Relaxed structures from a DFT study of Mn at the coincidence interface of Ru(0001) with Ti-terminated TiN(111)

They can include metastable forms and reference structures, such as a clean host or a free molecule. Learned potentials proposed many of the starting structures, and made any amorphous part.

A slab (MnN39Ru96Ti52, net moment 11.8 μB), relaxed in r2SCAN with the first 42 atoms held:
188
Lattice="10.8172 0 0 -5.4086 9.368 0 0 0 33.02" pbc="T T F"
N 9.146 0.509 12.517
N 1.241 1.209 12.483
N 4.123 1.935 12.506
N 7.038 2.648 12.53
N -0.829 3.342 12.506
N 2.091 4.081 12.517
N 4.997 4.837 12.53
N -2.904 5.509 12.53
N 5.836 7.718 12.506
N -2.106 8.404 12.517
N 0.021 6.216 12.559
N 2.923 7.017 12.559
N 0.777 9.129 12.559
Ti 0.005 0.037 13.664
Ti 2.873 0.724 13.664
Ti 5.772 1.468 13.702
Ti 8.705 2.208 13.712
Ti 0.844 2.865 13.664
Ti 3.782 3.613 13.712
Ti 6.649 4.331 13.696
Ti -1.25 5.003 13.702
Ti 1.758 5.74 13.688
Ti 4.608 6.523 13.702
Ti -3.357 7.173 13.712
Ti -0.503 7.863 13.688
Ti 2.466 8.76 13.688
Ru 1.241 1.209 15.93
Ru 3.972 1.2 15.915
Ru 6.758 1.179 15.923
Ru 9.415 1.167 15.922
Ru 2.525 3.518 15.922
Ru 5.323 3.512 15.897
Ru -0.117 3.578 15.915
Ru 8.022 3.593 15.897
Ru 3.865 5.813 15.923
Ru 6.602 5.89 15.897
Ru -1.492 6.002 15.923
Ru 5.276 8.216 15.915
Ru -2.811 8.309 15.922
Ru 1.175 5.907 16.024
Ru 2.613 8.171 16.024
Ru -0.067 8.285 16.024
Ti 10.809 0.005 6.503
Ti 2.908 0.729 6.503
Ti 5.818 1.448 6.502
Ti 8.728 2.169 6.502
Ti 0.822 2.892 6.503
Ti 3.737 3.613 6.502
Ti 6.649 4.332 6.5
Ti -1.256 5.054 6.502
Ti 1.656 5.774 6.507
Ti 4.568 6.492 6.502
Ti -3.335 7.213 6.502
Ti -0.422 7.935 6.507
Ti 2.488 8.654 6.507
N 4.569 0.247 7.622
N 7.478 0.968 7.622
N -0.425 1.689 7.617
N 2.49 2.412 7.617
N 5.4 3.132 7.618
N 8.313 3.849 7.618
N 0.41 4.572 7.622
N 3.322 5.296 7.622
N 6.236 6.013 7.618
N -1.669 6.731 7.622
N 1.241 7.454 7.625
N 4.152 8.175 7.622
N -3.75 8.894 7.617
Ti 9.142 0.491 8.828
Ti 1.241 1.209 8.821
Ti 4.154 1.928 8.829
Ti 7.062 2.649 8.828
Ti -0.838 3.372 8.829
Ti 2.078 4.093 8.828
Ti 4.987 4.816 8.828
Ti -2.917 5.53 8.828
Ti -0.003 6.252 8.836
Ti 2.905 6.977 8.836
Ti 5.816 7.695 8.829
Ti -2.088 8.41 8.828
Ti 0.822 9.133 8.836
N 10.809 0.006 10.068
N 2.907 0.728 10.068
N 5.812 1.45 10.081
N 8.722 2.166 10.074
N 0.824 2.892 10.068
N 3.738 3.619 10.074
N 6.649 4.332 10.078
N -1.254 5.047 10.081
N 1.66 5.777 10.089
N 4.573 6.498 10.081
N -3.329 7.209 10.074
N -0.421 7.93 10.089
N 2.484 8.656 10.089
Ti 4.563 0.242 11.334
Ti 7.467 0.97 11.333
Ti -0.428 1.68 11.322
Ti 2.484 2.419 11.323
Ti 5.387 3.138 11.324
Ti 8.314 3.835 11.324
Ti 0.416 4.57 11.335
Ti 3.329 5.304 11.332
Ti 6.246 6.022 11.325
Ti -1.666 6.72 11.332
Ti 4.151 8.183 11.334
Ti -3.742 8.895 11.323
Ti 1.241 7.454 11.361
Ru -0.113 2.003 18.044
Ru 2.602 1.983 18.044
Ru 6.648 4.332 18.032
Ru -4.181 9.01 18.044
Ru 5.325 1.983 18.056
Ru 8.019 2.008 18.056
Ru 1.228 4.332 18.073
Ru 3.949 4.306 18.055
Ru -1.474 4.361 18.055
Ru 2.588 6.648 18.111
Ru -2.843 6.683 18.057
Ru -0.135 6.691 18.111
Ru 5.275 6.653 18.058
Ru -1.46 9.025 18.074
Ru 1.264 9.027 18.11
Ru 3.949 9.007 18.073
Ru 1.239 1.209 20.154
Ru 3.947 1.216 20.167
Ru 6.659 1.223 20.175
Ru 9.358 1.214 20.166
Ru 2.592 3.543 20.165
Ru 5.302 3.548 20.167
Ru -0.122 3.551 20.167
Ru 7.999 3.559 20.167
Ru -1.485 5.897 20.177
Ru 1.231 5.887 20.194
Ru 3.951 5.876 20.176
Ru 6.641 5.89 20.169
Ru -2.825 8.237 20.168
Ru -0.115 8.245 20.196
Ru 2.601 8.231 20.195
Ru 5.3 8.227 20.17
Ru -0.111 1.993 22.326
Ru 2.587 1.989 22.326
Ru 5.294 1.989 22.332
Ru 8.002 1.992 22.332
Ru -1.466 4.333 22.329
Ru 1.236 4.328 22.328
Ru 3.939 4.328 22.329
Ru 6.646 4.335 22.331
Ru -2.825 6.677 22.342
Ru -0.116 6.676 22.332
Ru 2.589 6.674 22.333
Ru 5.293 6.674 22.341
Ru -4.173 9.021 22.325
Ru -1.469 9.02 22.33
Ru 1.238 9.02 22.332
Ru 3.944 9.02 22.33
Ru 1.237 1.215 24.479
Ru 3.94 1.211 24.47
Ru 6.645 1.213 24.466
Ru 9.351 1.21 24.469
Ru -0.111 3.549 24.477
Ru 2.584 3.549 24.477
Ru 8.004 3.55 24.457
Ru 5.286 3.55 24.457
Ru -1.463 5.888 24.457
Ru 1.237 5.892 24.472
Ru 3.936 5.888 24.457
Ru 6.645 5.893 24.479
Ru -2.821 8.245 24.458
Ru -0.118 8.236 24.471
Ru 2.591 8.236 24.471
Ru 5.296 8.244 24.459
Ru -0.118 1.99 26.519
Ru 2.592 1.991 26.52
Ru 5.302 2.002 26.516
Ru 7.99 2.001 26.516
Ru -1.467 4.331 26.521
Ru 1.236 4.335 26.518
Ru 3.939 4.332 26.521
Ru 6.645 4.274 26.531
Ru -2.767 6.704 26.531
Ru -0.127 6.679 26.514
Ru 2.599 6.675 26.514
Ru 5.244 6.703 26.532
Ru -4.171 9.018 26.521
Ru -1.471 9.008 26.515
Ru 1.239 9.018 26.506
Ru 3.946 9.006 26.514
Mn 6.648 5.892 28.507

A slab (MnN39Ru96Ti52, net moment 1.9 μB), relaxed in r2SCAN with the first 42 atoms held:
188
Lattice="10.8172 0 0 -5.4086 9.368 0 0 0 33.02" pbc="T T F"
N 9.146 0.509 12.517
N 1.241 1.209 12.483
N 4.123 1.935 12.506
N 7.038 2.648 12.53
N -0.829 3.342 12.506
N 2.091 4.081 12.517
N 4.997 4.837 12.53
N -2.904 5.509 12.53
N 5.836 7.718 12.506
N -2.106 8.404 12.517
N 0.021 6.216 12.559
N 2.923 7.017 12.559
N 0.777 9.129 12.559
Ti 0.005 0.037 13.664
Ti 2.873 0.724 13.664
Ti 5.772 1.468 13.702
Ti 8.705 2.208 13.712
Ti 0.844 2.865 13.664
Ti 3.782 3.613 13.712
Ti 6.649 4.331 13.696
Ti -1.25 5.003 13.702
Ti 1.758 5.74 13.688
Ti 4.608 6.523 13.702
Ti -3.357 7.173 13.712
Ti -0.503 7.863 13.688
Ti 2.466 8.76 13.688
Ru 1.241 1.209 15.93
Ru 3.972 1.2 15.915
Ru 6.758 1.179 15.923
Ru 9.415 1.167 15.922
Ru 2.525 3.518 15.922
Ru 5.323 3.512 15.897
Ru -0.117 3.578 15.915
Ru 8.022 3.593 15.897
Ru 3.865 5.813 15.923
Ru 6.602 5.89 15.897
Ru -1.492 6.002 15.923
Ru 5.276 8.216 15.915
Ru -2.811 8.309 15.922
Ru 1.175 5.907 16.024
Ru 2.613 8.171 16.024
Ru -0.067 8.285 16.024
Mn 0.835 9.128 4.394
Ti 10.807 0.008 6.494
Ti 2.931 0.724 6.488
Ti 5.822 1.434 6.529
Ti 8.711 2.152 6.487
Ti 0.823 2.892 6.494
Ti 3.736 3.609 6.493
Ti 6.649 4.325 6.492
Ti -1.252 5.055 6.494
Ti 1.649 5.797 6.492
Ti 4.563 6.495 6.495
Ti -3.33 7.216 6.494
Ti -0.41 7.945 6.534
Ti 2.473 8.657 6.535
N 4.566 0.248 7.644
N 7.481 0.97 7.645
N -0.427 1.691 7.606
N 2.489 2.409 7.606
N 5.396 3.142 7.617
N 8.316 3.847 7.607
N 0.413 4.572 7.611
N 3.319 5.294 7.61
N 6.236 6.013 7.609
N -1.676 6.722 7.621
N 1.242 7.45 7.649
N 4.164 8.173 7.621
N -3.75 8.898 7.605
Ti 9.149 0.492 8.831
Ti 1.243 1.209 8.812
Ti 4.15 1.934 8.833
Ti 7.061 2.655 8.832
Ti -0.839 3.37 8.821
Ti 2.077 4.094 8.819
Ti 4.986 4.817 8.822
Ti -2.917 5.528 8.823
Ti -0.007 6.246 8.84
Ti 2.909 6.975 8.841
Ti 5.818 7.695 8.824
Ti -2.093 8.407 8.832
Ti 0.822 9.133 8.868
N -0.005 0.006 10.066
N 2.905 0.729 10.066
N 5.81 1.454 10.086
N 8.723 2.167 10.072
N 0.824 2.892 10.063
N 3.736 3.622 10.072
N 6.648 4.333 10.076
N -1.255 5.044 10.078
N 1.66 5.775 10.087
N 4.575 6.498 10.079
N -3.33 7.207 10.073
N -0.425 7.927 10.094
N 2.489 8.654 10.094
Ti 4.562 0.243 11.337
Ti 7.469 0.971 11.335
Ti -0.428 1.681 11.321
Ti 2.482 2.418 11.321
Ti 5.387 3.137 11.324
Ti 8.316 3.835 11.322
Ti 0.417 4.569 11.333
Ti 3.329 5.302 11.33
Ti 6.246 6.021 11.322
Ti -1.666 6.72 11.332
Ti 4.15 8.183 11.334
Ti -3.743 8.896 11.321
Ti 1.241 7.453 11.364
Ru -0.113 2.002 18.044
Ru 2.601 1.983 18.045
Ru 6.647 4.332 18.031
Ru -4.181 9.01 18.045
Ru 5.324 1.984 18.056
Ru 8.02 2.008 18.055
Ru 1.228 4.332 18.074
Ru 3.948 4.305 18.056
Ru -1.475 4.361 18.056
Ru 2.587 6.647 18.111
Ru -2.844 6.682 18.056
Ru -0.136 6.691 18.111
Ru 5.274 6.652 18.056
Ru -1.461 9.025 18.073
Ru 1.264 9.026 18.11
Ru 3.949 9.007 18.073
Ru 1.238 1.209 20.157
Ru 3.947 1.216 20.169
Ru 6.659 1.222 20.175
Ru 9.357 1.214 20.168
Ru 2.591 3.543 20.168
Ru 5.301 3.547 20.166
Ru -0.122 3.551 20.169
Ru 7.999 3.558 20.166
Ru -1.484 5.896 20.176
Ru 1.231 5.887 20.196
Ru 3.948 5.875 20.175
Ru 6.641 5.889 20.166
Ru -2.825 8.238 20.168
Ru -0.115 8.245 20.196
Ru 2.6 8.231 20.195
Ru 5.299 8.228 20.169
Ru -0.113 1.991 22.329
Ru 2.588 1.988 22.329
Ru 5.294 1.99 22.332
Ru 8.001 1.992 22.332
Ru -1.468 4.334 22.332
Ru 1.236 4.329 22.33
Ru 3.94 4.329 22.333
Ru 6.645 4.333 22.321
Ru -2.824 6.678 22.332
Ru -0.118 6.674 22.333
Ru 2.59 6.673 22.333
Ru 5.292 6.674 22.333
Ru -4.174 9.019 22.329
Ru -1.471 9.019 22.33
Ru 1.238 9.019 22.333
Ru 3.945 9.018 22.33
Ru 1.236 1.21 24.47
Ru 3.94 1.211 24.47
Ru 6.645 1.211 24.467
Ru 9.35 1.209 24.469
Ru -0.117 3.55 24.469
Ru 2.587 3.551 24.469
Ru 5.294 3.552 24.467
Ru 7.996 3.552 24.467
Ru -1.47 5.893 24.467
Ru 1.236 5.892 24.472
Ru 3.942 5.893 24.467
Ru 6.645 5.893 24.467
Ru -2.82 8.237 24.469
Ru -0.117 8.236 24.471
Ru 2.589 8.236 24.471
Ru 5.294 8.236 24.469
Ru -0.117 1.991 26.514
Ru 2.59 1.992 26.514
Ru 5.295 1.994 26.515
Ru 7.997 1.992 26.514
Ru -1.47 4.332 26.514
Ru 1.236 4.333 26.513
Ru 3.942 4.332 26.514
Ru 6.646 4.333 26.514
Ru -2.82 6.674 26.515
Ru -0.116 6.677 26.512
Ru 2.588 6.673 26.512
Ru 5.295 6.673 26.515
Ru -4.17 9.015 26.514
Ru -1.467 9.017 26.513
Ru 1.239 9.017 26.512
Ru 3.942 9.016 26.513
